Relaxed structures from a DFT study of a free-standing (001) film of 6 cation layers cut from tetragonal (P42/nmc) Hf0.5Zr0.5O2; indexed on a 3.6 × 3.6 × 5.2 Å cell, Hf and Zr in alternate planes, with 3 H2O taken up on each face per 26 Å² cell

They can include metastable forms, forms that only their symmetry keeps from distorting, and reference structures, such as a clean host or a free molecule. Many lattices were held, and may come from another functional. Learned potentials proposed many of the starting structures, and made any amorphous part.

A film (12 H, 6 Hf, 30 O and 6 Zr atoms), relaxed in r2SCAN+rVV10:
54
Lattice="5.0628 0 0 0 5.0632 0 0 0 34.4" pbc="T T F"
H 4.925 3.147 7.023
O 0.028 4.033 7.358
H 0.979 4.016 7.71
H 3.002 4.378 7.876
O 2.32 4.131 8.514
H 0.649 0.998 8.747
H 3.092 2.339 9.02
H 4.625 4.111 9.016
O 3.71 1.679 9.383
O 1.174 1.335 9.479
O 4.521 4.184 9.994
Zr 2.561 0.021 10.399
Hf 5.04 2.351 10.88
O 1.824 3.405 11.297
O 3.783 0.958 11.875
O 1.245 1.064 12.122
O 4.295 3.409 12.507
Zr 2.515 2.419 13.123
Hf 5.004 0.034 13.433
O 1.626 3.99 14.073
O 3.753 1.371 14.436
O 1.208 1.341 14.816
O 4.114 3.991 15.009
Zr 2.487 5.006 15.819
Hf 4.955 2.415 16.008
O 1.194 3.785 16.895
O 3.729 1.117 16.976
O 3.729 3.649 17.432
O 1.194 1.253 17.513
Hf 4.955 4.946 18.399
Zr 2.487 2.474 18.589
O 4.114 1.459 19.399
O 1.209 3.872 19.591
O 3.754 3.902 19.972
O 1.626 1.458 20.335
Hf 5.005 2.566 20.974
Zr 2.516 4.951 21.284
O 4.295 0.878 21.901
O 1.245 3.596 22.285
O 3.784 3.49 22.533
O 1.825 0.874 23.11
Hf 5.041 4.883 23.527
Zr 2.563 2.553 24.009
O 4.522 1.653 24.413
O 1.176 3.867 24.929
O 3.712 4.21 25.024
H 4.626 1.578 25.392
H 3.094 4.871 25.387
H 0.651 3.529 25.66
O 2.321 1.599 25.893
H 3.003 1.845 26.531
H 0.98 1.479 26.696
O 0.028 1.493 27.047
H 4.925 0.605 27.377

A film (12 H, 6 Hf, 30 O and 6 Zr atoms), relaxed in r2SCAN+rVV10:
54
Lattice="5.0628 0 0 0 5.0632 0 0 0 34.3" pbc="T T F"
H 0.275 1.667 6.99
O 0.099 0.787 7.335
H 4.209 0.817 7.683
H 2.187 0.454 7.844
O 2.866 0.717 8.479
H 4.548 3.841 8.679
H 0.563 0.717 8.998
H 2.109 2.503 8.994
O 1.492 3.166 9.355
O 4.023 3.501 9.409
O 0.666 0.652 9.977
Zr 2.646 4.816 10.36
Hf 0.149 2.503 10.835
O 3.34 1.467 11.234
O 1.411 3.891 11.857
O 3.948 3.806 12.028
O 0.851 1.459 12.495
Zr 2.677 2.435 13.056
Hf 0.167 4.817 13.394
O 3.461 0.771 13.935
O 1.414 3.453 14.439
O 3.956 3.442 14.662
O 0.992 0.842 15.041
Zr 2.667 4.818 15.685
Hf 0.18 2.464 16.007
O 3.841 1.097 16.67
O 1.259 3.926 17.035
O 3.796 3.68 17.262
O 1.214 1.445 17.627
Hf 4.876 0.078 18.291
Zr 2.389 2.787 18.613
O 4.063 1.7 19.257
O 1.1 4.163 19.636
O 3.642 4.152 19.859
O 1.594 1.771 20.363
Hf 4.888 2.788 20.904
Zr 2.379 0.107 21.242
O 4.204 1.084 21.803
O 1.107 3.8 22.27
O 3.644 3.715 22.441
O 1.715 1.076 23.064
Hf 4.905 0.04 23.463
Zr 2.409 2.79 23.938
O 4.388 1.89 24.321
O 1.031 4.105 24.888
O 3.562 4.439 24.942
H 2.945 0.04 25.304
H 4.491 1.826 25.3
H 0.506 3.765 25.619
O 2.188 1.825 25.819
H 2.867 2.089 26.453
H 0.845 1.728 26.615
O 4.955 1.759 26.964
H 4.779 0.878 27.31

A film (12 H, 6 Hf, 30 O and 6 Zr atoms), relaxed in r2SCAN+rVV10:
54
Lattice="5.0628 0 0 0 5.0632 0 0 0 34.9" pbc="T T F"
H 3.72 0.312 7.018
O 3.113 0.061 7.718
H 3.182 0.78 8.405
H 1.348 3.785 9.004
H 3.793 4.17 9.087
H 2.551 2.265 9.727
O 3.271 1.602 9.885
O 1.49 3.452 9.897
O 4.036 4.145 10.034
H 0.129 0.218 10.112
O 0.834 0.905 10.233
Hf 4.881 2.534 11.052
Zr 2.448 5.033 11.287
O 4.08 0.965 12.115
O 1.066 3.574 12.369
O 3.606 3.6 12.531
O 1.582 0.934 12.975
Hf 4.918 4.904 13.633
Zr 2.409 2.548 13.938
O 4.206 1.547 14.566
O 1.174 3.939 14.992
O 3.708 3.937 15.177
O 1.68 1.555 15.694
Hf 4.954 2.569 16.246
Zr 2.435 4.934 16.572
O 4.257 0.876 17.142
O 1.174 3.553 17.619
O 3.719 3.552 17.799
O 1.726 0.852 18.345
Hf 4.973 4.919 18.864
Zr 2.449 2.56 19.195
O 4.286 1.563 19.743
O 1.181 3.938 20.244
O 3.729 3.949 20.412
O 1.752 1.583 20.981
Hf 4.986 2.575 21.477
Zr 2.462 4.931 21.822
O 4.318 0.846 22.342
O 1.193 3.568 22.866
O 3.729 3.49 23.006
O 1.814 0.842 23.649
Hf 4.991 4.882 24.034
Zr 2.487 2.569 24.514
O 4.475 1.67 24.884
O 1.111 3.889 25.47
O 3.644 4.217 25.51
H 4.576 1.604 25.864
H 3.026 4.881 25.871
H 0.58 3.546 26.196
O 2.274 1.606 26.394
H 2.952 1.873 27.028
H 0.928 1.503 27.189
O 5.037 1.533 27.535
H 4.861 0.653 27.882
